Relaxed point defects in Mo2AlC (P63/mmc)

Each is one defect in a periodic cell, named by the atoms that it adds and removes. Nearby atoms may have rearranged, and its site needn't be the most stable one. Unless it was free, the lattice is the bulk crystal's, which may come from another functional.

One interstitial O atom (Al18C18Mo36O), relaxed in PBEsol with the lattice free:
73
Lattice="4.5041 7.8014 0 4.5041 -7.8014 0 0 0 -13.4114" pbc="T T T"
Mo 1.503 0.863 -12.273
Mo 4.509 -4.336 -12.238
Mo 3.008 -1.735 -12.238
Mo 6.007 -1.737 -12.224
Mo 4.505 0.86 -12.238
Mo 7.509 0.86 -12.238
Mo 3.001 3.466 -12.238
Mo 6.007 3.464 -12.214
Mo 4.502 6.066 -12.238
Al 4.357 -5.985 -10.063
Al 3.038 -3.451 -10.063
Al 6.007 -3.501 -10.063
Al 1.503 -1.042 -10.063
Al 4.479 -0.855 -10.063
Al 7.535 -0.855 -10.063
O 1.503 0.863 -10.063
Al 6.007 1.691 -10.063
Al 3.153 1.816 -10.063
Al 4.472 4.35 -10.063
Mo 4.509 -4.336 -7.888
Mo 3.008 -1.735 -7.888
Mo 6.007 -1.737 -7.902
Mo 1.503 0.863 -7.853
Mo 4.505 0.86 -7.888
Mo 7.509 0.86 -7.888
Mo 3.001 3.466 -7.888
Mo 6.007 3.464 -7.912
Mo 4.502 6.066 -7.888
C 4.509 -2.602 -6.702
C 7.505 -2.602 -6.702
C 0.008 0 -6.696
C 2.998 0 -6.696
C 6.007 -0.008 -6.702
C 1.503 2.59 -6.696
C 4.511 2.6 -6.706
C 7.504 2.6 -6.706
C 6.007 5.192 -6.706
Mo 4.502 -6.069 -5.508
Mo 3.001 -3.472 -5.513
Mo 6.007 -3.47 -5.519
Mo 1.503 -0.874 -5.508
Mo 4.506 -0.87 -5.519
Mo 7.508 -0.87 -5.519
Mo 3.008 1.732 -5.508
Mo 6.007 1.734 -5.513
Mo 4.509 4.329 -5.513
Al 4.508 -4.334 -3.357
Al 3.009 -1.737 -3.357
Al 6.007 -1.737 -3.357
Al 1.503 0.863 -3.357
Al 4.508 0.86 -3.357
Al 7.507 0.86 -3.357
Al 3.002 3.468 -3.357
Al 6.007 3.464 -3.357
Al 4.501 6.065 -3.357
Mo 4.502 -6.069 -1.207
Mo 3.001 -3.472 -1.201
Mo 6.007 -3.47 -1.195
Mo 1.503 -0.874 -1.207
Mo 4.506 -0.87 -1.195
Mo 7.508 -0.87 -1.195
Mo 3.008 1.732 -1.207
Mo 6.007 1.734 -1.201
Mo 4.509 4.329 -1.201
C 4.509 -2.602 -0.012
C 7.505 -2.602 -0.012
C 0.008 0 -0.018
C 2.998 0 -0.018
C 6.007 -0.008 -0.012
C 1.503 2.59 -0.018
C 4.511 2.6 -0.008
C 7.504 2.6 -0.008
C 6.007 5.192 -0.008
